Relaxed crystal structures

Tl2Te3 (C2/c), relaxed in r2SCAN+rVV10:
{"group": "C2/c", "cell": {"a": 13.274, "b": 6.563, "c": 7.996, "beta": 106.69}, "sites": [["Tl", "8f", 0.107, 0.6559, 0.4494], ["Te", "4e", 0, 0.1389, 0.25], ["Te", "8f", 0.1822, 0.1443, 0.5786]]}

Pb4CdTe5 (I4), relaxed in r2SCAN+rVV10:
{"group": "I4", "cell": {"a": 10.097, "c": 6.462}, "sites": [["Cd", "2a", 0, 0, 0.04], ["Pb", "8c", 0.4035, 0.2001, 0], ["Te", "8c", 0.2853, 0.9036, -0.0078], ["Te", "2a", 0, 0, 0.498]]}

AgPb3SbTe5 (R3m), relaxed in r2SCAN+rVV10:
{"group": "R3m", "cell": {"a": 4.473, "c": 54.88}, "sites": [["Ag", "3a", 0, 0, 0], ["Te", "3a", 0, 0, 0.6976], ["Sb", "3a", 0, 0, 0.3954], ["Te", "3a", 0, 0, 0.094], ["Pb", "3a", 0, 0, 0.7991], ["Te", "3a", 0, 0, 0.4983], ["Pb", "3a", 0, 0, 0.2035], ["Te", "3a", 0, 0, 0.9025], ["Pb", "3a", 0, 0, 0.6073], ["Te", "3a", 0, 0, 0.3069]]}

BaSn4Te5 (I4/m), relaxed in r2SCAN+rVV10:
{"group": "I4/m", "cell": {"a": 10.267, "c": 6.501}, "sites": [["Ba", "2a", 0, 0, 0], ["Sn", "8h", 0.3991, 0.1982, 0], ["Te", "8h", 0.315, 0.8962, 0], ["Te", "2b", 0, 0, 0.5]]}

BaSn4Te5 (R-3m), relaxed in r2SCAN+rVV10:
{"group": "R-3m", "cell": {"a": 4.565, "c": 56.557}, "sites": [["Ba", "3a", 0, 0, 0], ["Te", "6c", 0, 0, 0.7057], ["Sn", "6c", 0, 0, 0.4046], ["Te", "6c", 0, 0, 0.1031], ["Sn", "6c", 0, 0, 0.8016], ["Te", "3b", 0, 0, 0.5]]}

SrSn4Te5 (I4/m), relaxed in r2SCAN+rVV10:
{"group": "I4/m", "cell": {"a": 10.157, "c": 6.4}, "sites": [["Sr", "2a", 0, 0, 0], ["Sn", "8h", 0.3979, 0.1996, 0], ["Te", "8h", 0.3078, 0.8983, 0], ["Te", "2b", 0, 0, 0.5]]}

Pb4CdTe5 (R-3m), relaxed in r2SCAN+rVV10:
{"group": "R-3m", "cell": {"a": 4.527, "c": 55.366}, "sites": [["Cd", "3a", 0, 0, 0], ["Te", "6c", 0, 0, 0.6959], ["Pb", "6c", 0, 0, 0.3972], ["Te", "6c", 0, 0, 0.0981], ["Pb", "6c", 0, 0, 0.799], ["Te", "3b", 0, 0, 0.5]]}

Pb2CdSn2Te5 (R-3m), relaxed in r2SCAN+rVV10:
{"group": "R-3m", "cell": {"a": 4.498, "c": 54.48}, "sites": [["Cd", "3a", 0, 0, 0], ["Te", "6c", 0, 0, 0.6966], ["Sn", "6c", 0, 0, 0.3967], ["Te", "6c", 0, 0, 0.0962], ["Pb", "6c", 0, 0, 0.7982], ["Te", "3b", 0, 0, 0.5]]}

Pb4HgTe5 (R-3m), relaxed in r2SCAN+rVV10:
{"group": "R-3m", "cell": {"a": 4.541, "c": 55.076}, "sites": [["Hg", "3a", 0, 0, 0], ["Te", "6c", 0, 0, 0.6964], ["Pb", "6c", 0, 0, 0.3971], ["Te", "6c", 0, 0, 0.0981], ["Pb", "6c", 0, 0, 0.7989], ["Te", "3b", 0, 0, 0.5]]}
